Relaxed structures: R32 Ni3S2(10-11) on P42/mnm Ti2N(210)

6 cells of Ni3S2(10-11) on 3 of Ti2N(210), with [2-1-1-3] along [001]; the film is strained by +4.3% and −1.1% in the plane and −1.3% along its normal. The learned potential PET-MAD placed the film on the substrate, for up to three pairs of terminations. DFT then relaxed up to 6 Å on each side of the interface, with the rest of the substrate held and the rest of the film rigid, and the same atoms of each slab alone.

The interface (36 N, 54 Ni, 36 S and 72 Ti atoms), relaxed in r2SCAN+rVV10:
198
Lattice="-9.0707 0 0 -3.0236 -11.031 0 0 0 38.4" pbc="T T F"
N -10.583 -7.722 7.461
N -7.559 -7.722 7.461
N -4.535 -7.722 7.461
Ti -10.582 -9.569 7.947
Ti -7.559 -9.569 7.947
Ti -4.535 -9.569 7.947
Ti -9.068 -3.785 7.989
Ti -6.045 -3.785 7.989
Ti -3.021 -3.785 7.989
N -9.072 -10.886 8.054
N -6.048 -10.886 8.054
N -3.024 -10.886 8.054
Ti -9.071 -6.823 8.184
Ti -6.048 -6.823 8.184
Ti -3.024 -6.823 8.184
Ti -7.559 -1.242 8.537
Ti -4.535 -1.242 8.537
Ti -1.512 -1.242 8.537
N -7.558 -3.245 9.175
N -4.534 -3.245 9.175
N -1.511 -3.245 9.175
Ti -7.559 -5.16 10.037
Ti -4.535 -5.16 10.037
Ti -1.512 -5.16 10.037
Ti -9.07 -10.455 10.158
Ti -6.047 -10.455 10.158
Ti -3.023 -10.455 10.158
N -9.071 -6.591 10.277
N -6.047 -6.591 10.277
N -3.024 -6.591 10.277
Ti -9.071 -2.735 10.532
Ti -6.047 -2.735 10.532
Ti -3.024 -2.735 10.532
Ti -10.584 -7.977 10.675
Ti -7.56 -7.977 10.675
Ti -4.536 -7.977 10.675
N -10.582 -9.925 11.46
N -7.558 -9.925 11.46
N -4.535 -9.925 11.46
Ti -7.559 -0.848 12.143
Ti -4.535 -0.848 12.143
Ti -1.512 -0.848 12.143
Ti -9.072 -6.025 12.295
Ti -6.048 -6.025 12.295
Ti -3.024 -6.025 12.295
N -9.071 -2.206 12.52
N -6.047 -2.206 12.52
N -3.024 -2.206 12.52
Ti -9.071 -9.479 12.763
Ti -6.047 -9.479 12.763
Ti -3.024 -9.479 12.763
Ti -7.559 -3.552 12.969
Ti -4.535 -3.552 12.969
Ti -1.512 -3.552 12.969
N -7.559 -5.516 13.623
N -4.535 -5.516 13.623
N -1.512 -5.516 13.623
Ti -10.582 -7.479 14.277
Ti -7.559 -7.479 14.277
Ti -4.535 -7.479 14.277
Ti -9.074 -1.626 14.514
Ti -6.042 -1.631 14.505
Ti -3.017 -1.637 14.518
N -9.07 -8.836 14.72
N -6.046 -8.832 14.726
N -3.025 -8.835 14.724
Ti -9.071 -5.039 14.966
Ti -6.045 -5.037 14.96
Ti -3.021 -5.023 14.963
Ti -10.583 -10.202 15.114
Ti -7.557 -10.207 15.102
Ti -4.537 -10.207 15.102
N -7.572 -1.145 15.806
N -4.516 -1.145 15.802
N -1.511 -1.134 15.82
Ti -7.537 -3.079 16.607
Ti -4.523 -3.091 16.637
Ti -1.509 -3.081 16.634
Ti -9.051 -8.282 16.716
Ti -6.058 -8.298 16.728
Ti -3.043 -8.297 16.721
N -6.038 -4.471 16.942
N -9.057 -4.444 16.948
N -3.017 -4.445 16.968
Ti -6.037 -0.618 17.046
Ti -9.082 -0.605 17.116
Ti -3.017 -0.622 17.119
Ti -4.512 -5.864 17.272
Ti -10.59 -5.819 17.319
Ti -7.554 -5.835 17.319
N -10.583 -7.773 17.997
N -7.56 -7.811 18.056
N -4.556 -7.824 18.093
Ti -10.559 -9.776 18.703
Ti -7.584 -9.796 18.847
Ti -4.569 -9.771 18.883
Ti -5.983 -4.081 18.947
Ti -9.043 -3.977 18.948
Ti -3.037 -4.054 19.021
N -6.027 -0.126 18.984
N -3.063 -0.217 19.106
N -9.081 -0.103 19.149
Ti -3.026 -7.19 19.322
Ti -6.051 -7.264 19.371
Ti -9.137 -7.231 19.361
Ti -4.6 -1.545 19.435
Ti -7.523 -1.429 19.366
Ti -1.489 -1.472 19.465
S -7.584 -5.514 20.048
Ni -1.631 -5.433 20.683
S -11.099 -8.697 20.779
S -6.104 -9.022 20.907
S -1.17 -3.338 20.89
Ni -4.25 -5.946 20.98
S -4.582 -3.837 20.967
Ni -3.066 -0.112 21.021
Ni -11.93 -10.79 21.065
Ni -8.135 -8.549 21.078
Ni -6.444 -2.847 21.162
Ni -3.033 -2.484 21.416
Ni -4.109 -8.516 21.521
S -6.88 -0.807 21.563
Ni -8.671 -2.205 21.723
Ni -6.374 -5.176 21.922
Ni -10.022 -7.337 22.015
Ni -8.144 -10.715 22.292
S -1.597 -5.458 22.928
Ni -1.608 -1.129 22.885
S -5.334 -6.827 22.957
S -7.433 -3.553 23.05
S -3.826 -1.25 23.005
S -3.547 -10.332 23.097
S -8.936 -8.829 23.126
Ni -6.633 -8.72 23.055
Ni -3.175 -6.838 23.076
Ni -8.549 -5.409 23.1
Ni -4.966 -3.201 23.089
Ni -10.39 -10.605 23.21
S -6.217 -9.651 25.048
S -2.724 -7.807 25.041
Ni -4.585 -6.412 25.038
Ni -10.11 -4.631 24.979
S -4.689 -4.155 25.044
Ni -6.591 -2.82 24.981
S -1.202 -2.307 24.961
Ni -3.011 -0.907 25.027
Ni -11.677 -10.067 25.081
Ni -8.074 -8.285 25.051
S -8.214 -6.055 25.113
S -6.75 -0.525 25.079
Ni -7.972 -10.62 26.033
Ni -4.444 -8.782 26.033
Ni -9.987 -6.943 26.033
Ni -6.46 -5.105 26.033
Ni -2.933 -3.267 26.033
Ni -8.476 -1.428 26.033
S -3.441 -10.589 26.981
S -8.984 -8.751 26.981
S -5.457 -6.912 26.981
S -1.929 -5.074 26.981
S -7.472 -3.235 26.981
S -3.945 -1.397 26.981
Ni -10.231 -10.579 27.05
Ni -6.703 -8.74 27.05
Ni -3.176 -6.901 27.05
Ni -8.719 -5.063 27.05
Ni -5.192 -3.224 27.05
Ni -1.664 -1.386 27.05
Ni -11.716 -10.083 28.949
Ni -8.188 -8.245 28.949
Ni -4.661 -6.406 28.949
Ni -10.204 -4.568 28.949
Ni -6.676 -2.729 28.949
Ni -3.149 -0.891 28.949
S -6.244 -9.648 29.014
S -2.716 -7.809 29.014
S -8.259 -5.971 29.014
S -4.732 -4.133 29.014
S -1.204 -2.294 29.014
S -6.748 -0.456 29.014
Ni -7.969 -10.561 30.032
Ni -4.441 -8.723 30.032
Ni -9.984 -6.884 30.032
Ni -6.457 -5.046 30.032
Ni -2.929 -3.207 30.032
Ni -8.473 -1.369 30.032
Ni -10.253 -10.384 30.86
Ni -6.726 -8.545 30.86
Ni -3.198 -6.707 30.86
Ni -8.742 -4.868 30.86
Ni -5.214 -3.03 30.86
Ni -1.686 -1.191 30.86
S -3.361 -10.547 30.995
S -8.904 -8.708 30.995
S -5.377 -6.87 30.995
S -1.849 -5.031 30.995
S -7.392 -3.193 30.995
S -3.865 -1.354 30.995

The strained slab of R32 Ni3S2(10-11) alone (54 Ni and 36 S atoms), relaxed in r2SCAN+rVV10:
90
Lattice="-9.0707 0 0 -3.0236 -11.031 0 0 0 23.04" pbc="T T F"
S -6.25 -9.648 6.54
S -2.723 -7.81 6.54
S -8.266 -5.971 6.54
S -4.739 -4.133 6.54
S -1.211 -2.294 6.54
S -6.754 -0.456 6.54
Ni -11.499 -10.021 6.681
Ni -7.972 -8.183 6.68
Ni -4.445 -6.344 6.68
Ni -9.988 -4.506 6.68
Ni -6.461 -2.667 6.68
Ni -2.933 -0.829 6.68
Ni -7.952 -10.629 7.526
Ni -4.424 -8.791 7.526
Ni -9.967 -6.952 7.526
Ni -6.44 -5.114 7.526
Ni -2.912 -3.275 7.526
Ni -8.456 -1.436 7.526
S -3.391 -10.62 8.527
S -8.934 -8.782 8.527
S -5.407 -6.943 8.527
S -1.879 -5.105 8.526
S -7.422 -3.267 8.527
S -3.895 -1.428 8.526
Ni -10.162 -10.623 8.617
Ni -6.635 -8.785 8.617
Ni -3.107 -6.947 8.617
Ni -8.65 -5.108 8.617
Ni -5.123 -3.269 8.617
Ni -1.595 -1.431 8.617
Ni -11.631 -10.14 10.526
Ni -8.104 -8.302 10.526
Ni -4.576 -6.463 10.526
Ni -10.119 -4.625 10.526
Ni -6.592 -2.787 10.526
Ni -3.064 -0.948 10.526
S -6.225 -9.712 10.562
S -2.698 -7.874 10.562
S -8.241 -6.035 10.562
S -4.713 -4.197 10.562
S -1.186 -2.358 10.562
S -6.729 -0.52 10.562
Ni -7.975 -10.646 11.533
Ni -4.448 -8.807 11.533
Ni -9.991 -6.968 11.533
Ni -6.463 -5.13 11.533
Ni -2.936 -3.291 11.533
Ni -8.479 -1.453 11.533
S -3.444 -10.614 12.481
S -8.988 -8.776 12.481
S -5.46 -6.937 12.481
S -1.933 -5.099 12.481
S -7.476 -3.26 12.481
S -3.948 -1.422 12.481
Ni -10.234 -10.604 12.55
Ni -6.707 -8.765 12.55
Ni -3.179 -6.926 12.55
Ni -8.723 -5.088 12.55
Ni -5.195 -3.249 12.55
Ni -1.668 -1.411 12.55
Ni -11.719 -10.108 14.449
Ni -8.192 -8.27 14.449
Ni -4.664 -6.431 14.449
Ni -10.207 -4.593 14.449
Ni -6.68 -2.754 14.449
Ni -3.152 -0.916 14.449
S -6.247 -9.673 14.514
S -2.72 -7.834 14.514
S -8.263 -5.996 14.514
S -4.736 -4.157 14.514
S -1.208 -2.319 14.514
S -6.751 -0.48 14.514
Ni -7.972 -10.586 15.532
Ni -4.445 -8.748 15.532
Ni -9.988 -6.909 15.532
Ni -6.46 -5.071 15.532
Ni -2.933 -3.232 15.532
Ni -8.476 -1.394 15.532
Ni -10.257 -10.409 16.36
Ni -6.729 -8.57 16.36
Ni -3.202 -6.732 16.36
Ni -8.745 -4.893 16.36
Ni -5.218 -3.055 16.36
Ni -1.69 -1.216 16.36
S -3.364 -10.572 16.495
S -8.908 -8.733 16.495
S -5.38 -6.895 16.495
S -1.853 -5.056 16.495
S -7.396 -3.218 16.495
S -3.868 -1.379 16.495

The interface (36 N, 54 Ni, 36 S and 72 Ti atoms), relaxed in r2SCAN+rVV10:
198
Lattice="-9.0707 0 0 -3.0236 -11.031 0 0 0 38.4" pbc="T T F"
Ti -9.069 -8.236 7.666
Ti -6.045 -8.236 7.666
Ti -3.022 -8.236 7.666
N -9.074 -4.199 7.741
N -6.051 -4.199 7.741
N -3.027 -4.199 7.741
Ti -7.559 -2.855 7.676
Ti -4.535 -2.855 7.676
Ti -1.512 -2.855 7.676
Ti -9.072 -0.221 7.975
Ti -6.048 -0.221 7.975
Ti -3.025 -0.221 7.975
Ti -10.584 -5.622 8.205
Ti -7.56 -5.622 8.205
Ti -4.537 -5.622 8.205
N -10.582 -7.659 8.841
N -7.558 -7.659 8.841
N -4.535 -7.659 8.841
Ti -10.581 -9.59 9.705
Ti -7.558 -9.59 9.705
Ti -4.534 -9.59 9.705
Ti -9.072 -3.852 9.851
Ti -6.048 -3.852 9.851
Ti -3.025 -3.852 9.851
N -9.071 -11.003 10.011
N -6.047 -11.003 10.011
N -3.024 -11.003 10.011
Ti -9.071 -7.135 10.198
Ti -6.048 -7.135 10.198
Ti -3.024 -7.135 10.198
Ti -7.559 -1.366 10.307
Ti -4.535 -1.366 10.307
Ti -1.512 -1.366 10.307
N -7.559 -3.306 11.146
N -4.535 -3.306 11.146
N -1.512 -3.306 11.146
Ti -7.559 -5.263 11.827
Ti -4.536 -5.263 11.827
Ti -1.512 -5.263 11.827
Ti -9.071 -10.436 11.992
Ti -6.048 -10.436 11.992
Ti -3.024 -10.436 11.992
N -9.071 -6.627 12.208
N -6.048 -6.627 12.208
N -3.024 -6.627 12.208
Ti -9.071 -2.861 12.447
Ti -6.047 -2.861 12.447
Ti -3.024 -2.861 12.447
Ti -10.582 -7.965 12.653
Ti -7.559 -7.965 12.653
Ti -4.535 -7.965 12.653
N -10.582 -9.928 13.307
N -7.559 -9.928 13.307
N -4.535 -9.928 13.307
Ti -7.559 -0.86 13.962
Ti -4.535 -0.86 13.962
Ti -1.512 -0.86 13.962
Ti -9.071 -5.964 14.167
Ti -6.047 -5.964 14.167
Ti -3.024 -5.964 14.167
N -9.069 -2.21 14.448
N -6.047 -2.211 14.45
N -3.026 -2.206 14.463
Ti -9.071 -9.498 14.615
Ti -6.04 -9.503 14.624
Ti -3.023 -9.513 14.631
Ti -7.559 -3.526 14.943
Ti -4.536 -3.534 14.916
Ti -1.518 -3.528 14.927
N -7.559 -5.508 15.485
N -4.529 -5.485 15.505
N -1.514 -5.482 15.501
Ti -10.571 -7.5 16.025
Ti -7.542 -7.525 16.032
Ti -4.541 -7.503 16.04
Ti -9.078 -1.469 16.386
Ti -6.035 -1.476 16.397
Ti -3.021 -1.502 16.44
N -9.064 -8.804 16.548
N -6.031 -8.806 16.576
N -3.021 -8.816 16.557
Ti -7.539 -10.15 16.95
Ti -9.074 -5.254 16.957
Ti -6.051 -5.277 16.965
Ti -3.025 -5.228 16.997
Ti -10.564 -10.119 17.058
Ti -4.543 -10.136 17.085
N -7.546 -1.041 17.752
N -4.516 -0.998 17.793
N -1.52 -1.034 17.79
N -7.562 -6.658 17.859
N -10.542 -6.609 17.884
N -4.545 -6.615 17.923
Ti -7.539 -3.062 18.202
Ti -9.064 -7.984 18.433
Ti -3.013 -7.913 18.352
Ti -1.541 -3.021 18.409
Ti -6.017 -7.957 18.487
Ti -4.559 -2.98 18.535
N -9.073 -4.258 18.829
N -6.081 -4.313 18.758
N -3.032 -4.316 18.907
Ti -6.057 -0.404 19.031
Ti -9.024 -0.659 19.109
Ti -3.041 -0.372 19.166
Ti -7.572 -5.516 19.469
Ti -4.595 -5.494 19.626
Ti -1.526 -5.537 19.572
Ni -4.24 -9.538 19.743
Ni -10.602 -9.426 19.75
S -6.343 -9.335 20.588
Ni -8.921 -3.333 20.563
S -2.517 -7.648 20.672
S -1.632 -1.981 20.681
Ni -4.956 -1.508 20.804
Ni -9.253 -7.558 20.927
Ni -6.531 -7.158 20.936
S -7.534 -0.189 21.033
S -5.028 -3.595 21.155
Ni -8.338 -10.13 21.442
S -8.923 -5.431 21.47
Ni -0.718 -0.247 21.503
Ni -4.477 -8.014 21.813
Ni -3.034 -6.004 21.841
Ni -6.853 -4.622 21.832
Ni -3.222 -2.646 22.101
Ni -5.848 -10.049 22.703
Ni -11.24 -8.204 22.828
S -7.755 -2.801 22.794
Ni -0.866 -2.606 22.802
Ni -6.512 -0.965 22.783
S -4.25 -0.735 22.789
S -9.03 -8.536 22.907
S -5.692 -6.475 22.877
S -3.701 -9.768 22.975
Ni -7.964 -6.623 22.974
Ni -4.547 -4.611 23.026
S -2.297 -4.371 22.961
Ni -4.527 -10.524 24.837
S -6.364 -9.197 24.846
Ni -8.546 -3.206 24.827
S -1.332 -1.774 24.846
Ni -5.038 -1.325 24.8
Ni -10.03 -8.766 24.857
S -2.796 -7.329 24.868
Ni -6.498 -6.92 24.871
S -8.387 -5.5 24.889
Ni -3 -5.041 24.889
S -4.915 -3.586 24.926
S -6.89 -0.01 24.854
Ni -8.16 -10.058 25.854
Ni -4.632 -8.22 25.854
Ni -10.175 -6.381 25.854
Ni -6.648 -4.543 25.854
Ni -3.121 -2.704 25.854
Ni -8.664 -0.865 25.854
S -3.62 -10.089 26.803
S -9.163 -8.251 26.803
S -5.636 -6.412 26.803
S -2.108 -4.574 26.803
S -7.651 -2.735 26.803
S -4.124 -0.897 26.803
Ni -5.901 -10.1 26.872
Ni -2.373 -8.261 26.872
Ni -7.916 -6.423 26.872
Ni -4.389 -4.585 26.872
Ni -0.861 -2.746 26.872
Ni -6.404 -0.907 26.872
Ni -4.416 -10.595 28.77
S -6.36 -9.192 28.835
Ni -9.959 -8.757 28.77
S -2.833 -7.354 28.835
Ni -6.431 -6.918 28.77
S -8.376 -5.515 28.835
Ni -2.904 -5.08 28.77
S -4.848 -3.676 28.835
Ni -8.447 -3.241 28.77
S -1.321 -1.838 28.835
Ni -4.92 -1.403 28.77
S -6.864 0.001 28.835
Ni -8.163 -10.117 29.853
Ni -4.635 -8.279 29.853
Ni -10.179 -6.44 29.853
Ni -6.651 -4.602 29.853
Ni -3.124 -2.763 29.853
Ni -8.667 -0.925 29.853
Ni -5.878 -10.295 30.682
Ni -2.351 -8.456 30.682
Ni -7.894 -6.618 30.682
Ni -4.367 -4.779 30.682
Ni -0.839 -2.941 30.682
Ni -6.382 -1.102 30.682
S -3.7 -10.132 30.817
S -9.243 -8.293 30.817
S -5.716 -6.455 30.817
S -2.188 -4.616 30.817
S -7.731 -2.778 30.817
S -4.204 -0.939 30.817
